Relaxed structures: Fr2CuF5

The amount of O in Fr2CuF5 was varied, by putting it in place of one F atom (5-fold site) in cells of 32, 16 and 8 atoms. In each cell the atoms and the lattice relaxed.

Fr2CuF5 (P4/mmm), spin-polarized, relaxed in BLYP+U (VASP) (doubtful: the cell's symmetry or starting geometry may have kept it from a lower structure):
{"group": "P4/mmm", "cell": {"a": 6.917, "c": 4.098}, "sites": [["Cu", "1a", 0, 0, 0], ["F", "1b", 0, 0, 0.5], ["F", "4j", 0.1951, 0.1951, 0], ["Fr", "2e", 0, 0.5, 0.5]]}

Fr2CuF5 (P4/mmm), spin-polarized, relaxed in r2SCAN+D3(BJ) (our DFT code) (doubtful: the cell's symmetry or starting geometry may have kept it from a lower structure):
{"group": "P4/mmm", "cell": {"a": 6.649, "c": 4.015}, "sites": [["Cu", "1a", 0, 0, 0], ["F", "1b", 0, 0, 0.5], ["F", "4j", 0.1989, 0.1989, 0], ["Fr", "2e", 0, 0.5, 0.5]]}

O substituting for F (5-fold site) in Fr2CuF5 (P4/mmm), 5% O, spin-polarized, relaxed in r2SCAN (our DFT code) (doubtful: the cells may differ in a second way, such as a distortion that only some of them made, so their differences needn't come from the stated change):
{"group": "Imm2", "cell": {"a": 9.195, "b": 17.245, "c": 9.162}, "sites": [["Cu", "2a", 0, 0, 0.0021], ["Cu", "2b", 0, 0.5, 0.0007], ["Cu", "4d", 0, 0.2499, 0.9983], ["F", "2a", 0, 0, 0.1981], ["F", "2b", 0, 0.5, 0.1939], ["F", "2b", 0, 0.5, 0.8075], ["F", "4c", 0.1925, 0.5, 0.0009], ["F", "4c", 0.1942, 0, 0.0029], ["F", "4d", 0, 0.1383, 0.9966], ["F", "4d", 0, 0.2493, 0.2062], ["F", "4d", 0, 0.2501, 0.7908], ["F", "4d", 0, 0.3613, 0.9999], ["F", "8e", 0.2069, 0.2499, 0.999], ["Fr", "8e", 0.2478, 0.3688, 0.2503], ["Fr", "8e", 0.2493, 0.1298, 0.2495], ["O", "2a", 0, 0, 0.8114]]}

O substituting for F (5-fold site) in Fr2CuF5 (P4/mmm), 5% O, spin-polarized, relaxed in PBEsol (our DFT code) (doubtful):
{"group": "Imm2", "cell": {"a": 9.11, "b": 17.103, "c": 9.106}, "sites": [["Cu", "2a", 0, 0, 0.0013], ["Cu", "2b", 0, 0.5, 0.0001], ["Cu", "4d", 0, 0.2504, 0.9988], ["F", "2a", 0, 0, 0.1998], ["F", "2b", 0, 0.5, 0.1957], ["F", "2b", 0, 0.5, 0.8046], ["F", "4c", 0.1955, 0.5, 0.0002], ["F", "4c", 0.1974, 0, 0.0023], ["F", "4d", 0, 0.1382, 0.9965], ["F", "4d", 0, 0.25, 0.2087], ["F", "4d", 0, 0.2507, 0.7891], ["F", "4d", 0, 0.3625, 0.9999], ["F", "8e", 0.2098, 0.2503, 0.9993], ["Fr", "8e", 0.2491, 0.1301, 0.2494], ["Fr", "8e", 0.2495, 0.3694, 0.2501], ["O", "2a", 0, 0, 0.8118]]}

O substituting for F (5-fold site) in Fr2CuF5 (P4/mmm), 5% O, spin-polarized, relaxed in r2SCAN+D3(BJ) (our DFT code) (doubtful: the cells may differ in a second way, such as a distortion that only some of them made, so their differences needn't come from the stated change):
{"group": "Imm2", "cell": {"a": 9.134, "b": 17.159, "c": 9.11}, "sites": [["Cu", "2a", 0, 0, 0.998], ["Cu", "2b", 0, 0.5, 0.9994], ["Cu", "4d", 0, 0.25, 0.0016], ["F", "2a", 0, 0, 0.801], ["F", "2b", 0, 0.5, 0.1937], ["F", "2b", 0, 0.5, 0.8053], ["F", "4c", 0.1937, 0.5, 0.9993], ["F", "4c", 0.1954, 0, 0.9972], ["F", "4d", 0, 0.1378, 0.0033], ["F", "4d", 0, 0.2494, 0.7927], ["F", "4d", 0, 0.2502, 0.2102], ["F", "4d", 0, 0.3617, 0], ["F", "8e", 0.2081, 0.25, 0.0009], ["Fr", "8e", 0.2484, 0.3691, 0.7497], ["Fr", "8e", 0.2492, 0.1298, 0.7506], ["O", "2a", 0, 0, 0.1895]]}

O substituting for F (5-fold site) in Fr2CuF5 (P4/mmm), 10% O, spin-polarized, relaxed in r2SCAN (our DFT code) (doubtful: the cells may differ in a second way, such as a distortion that only some of them made, so their differences needn't come from the stated change):
16
Lattice="-6.5138 0.0352 -4.2707 6.5138 -0.0352 -4.2707 0.0352 -6.5138 -4.2707" pbc="T T T"
F 0.06 -6.489 -10.469
Cu 0.056 -6.493 -8.541
F 5.265 -5.307 -8.541
F -1.3 -5.154 -8.541
F 1.401 -5.147 -8.541
F 1.242 -1.283 -8.541
F 0.06 -6.489 -6.614
Fr 6.506 -3.272 -6.402
Fr -0.007 -3.236 -6.41
Fr -3.236 -0.007 -6.41
Fr 3.277 -0.043 -6.402
O 1.252 -5.296 -4.271
F -1.328 -1.328 -4.271
F 1.36 -1.336 -4.271
F 5.228 -1.321 -4.271
Cu 6.499 -0.05 -4.271

O substituting for F (5-fold site) in Fr2CuF5 (P4/mmm), 10% O, spin-polarized, relaxed in PBEsol (our DFT code) (doubtful: the cells may differ in a second way, such as a distortion that only some of them made, so their differences needn't come from the stated change):
16
Lattice="-6.4262 -0.0153 -4.2654 6.4262 0.0153 -4.2654 -0.0153 -6.4262 -4.2654" pbc="T T T"
Fr 3.202 -6.417 -10.649
Fr -0.006 -3.209 -10.649
F -1.373 -5.083 -8.531
F 1.326 -5.085 -8.531
Fr 3.202 -6.417 -6.413
Fr -0.006 -3.209 -6.413
F -0.012 -0.012 -6.173
Cu 0.003 -6.408 -4.265
O 1.224 -5.187 -4.265
F -1.259 -5.126 -4.265
F -1.36 -1.36 -4.265
F 1.343 -1.358 -4.265
F -5.126 -1.259 -4.265
F 5.166 -1.245 -4.265
Cu -0.01 -0.01 -4.265
F -0.012 -0.012 -2.358

O substituting for F (5-fold site) in Fr2CuF5 (P4/mmm), 10% O, spin-polarized, relaxed in r2SCAN+D3(BJ) (our DFT code) (doubtful: the cells may differ in a second way, such as a distortion that only some of them made, so their differences needn't come from the stated change):
16
Lattice="-6.4611 0.0383 -4.2592 6.4611 -0.0383 -4.2592 0.0383 -6.4611 -4.2592" pbc="T T T"
F 0.06 -6.439 -10.444
Cu 0.057 -6.442 -8.518
F 5.22 -5.254 -8.518
F -1.297 -5.104 -8.518
F 1.401 -5.098 -8.518
F 1.245 -1.28 -8.518
F 0.06 -6.439 -6.593
Fr -0.008 -3.21 -6.395
Fr 6.454 -3.248 -6.383
Fr -3.21 -0.008 -6.395
Fr 3.251 -0.046 -6.383
O 1.259 -5.241 -4.259
F -1.328 -1.328 -4.259
F 1.357 -1.336 -4.259
F 5.179 -1.32 -4.259
Cu 6.449 -0.05 -4.259

O substituting for F (5-fold site) in Fr2CuF5 (P4/mmm), 20% O, spin-polarized, relaxed in r2SCAN (our DFT code):
8
Lattice="0 0 4.1011 6.6647 -0.1661 0 -0.1661 6.6647 0" pbc="T T T"
Cu 0.014 0.014 0
F 5.324 1.148 0
O 1.313 1.313 0
F 5.18 5.18 0
F 1.148 5.324 0
F 0.07 0.07 2.051
Fr 6.477 3.22 2.051
Fr 3.22 6.477 2.051

O substituting for F (5-fold site) in Fr2CuF5 (P4/mmm), 20% O, spin-polarized, relaxed in PBEsol (our DFT code) (doubtful):
8
Lattice="0 0 4.2875 6.4154 -0.0155 0 -0.0155 6.4154 0" pbc="T T T"
Cu 0.013 0.013 0
O 1.237 1.237 0
F 5.116 1.281 0
F 1.281 5.116 0
F 5.117 5.117 0
F 0.037 0.037 2.144
Fr 6.394 3.204 2.144
Fr 3.204 6.394 2.144

O substituting for F (5-fold site) in Fr2CuF5 (P4/mmm), 20% O, spin-polarized, relaxed in BLYP+U (VASP) (doubtful):
8
Lattice="0 0 4.2845 6.8857 -0.319 0 -0.319 6.8857 0" pbc="T T T"
F 5.514 1.049 0
O 1.338 1.338 0
F 5.17 5.17 0
F 1.049 5.514 0
Cu 6.537 6.537 0
F 0.152 0.152 2.142
Fr 6.55 3.241 2.142
Fr 3.241 6.55 2.142

O substituting for F (5-fold site) in Fr2CuF5 (P4/mmm), 20% O, spin-polarized, relaxed in r2SCAN+D3(BJ) (our DFT code):
8
Lattice="0 0 4.0932 6.6156 -0.1611 0 -0.1611 6.6156 0" pbc="T T T"
Cu 0.014 0.014 0
F 5.275 1.154 0
O 1.315 1.315 0
F 5.136 5.136 0
F 1.154 5.275 0
F 0.067 0.067 2.047
Fr 6.43 3.2 2.047
Fr 3.2 6.43 2.047
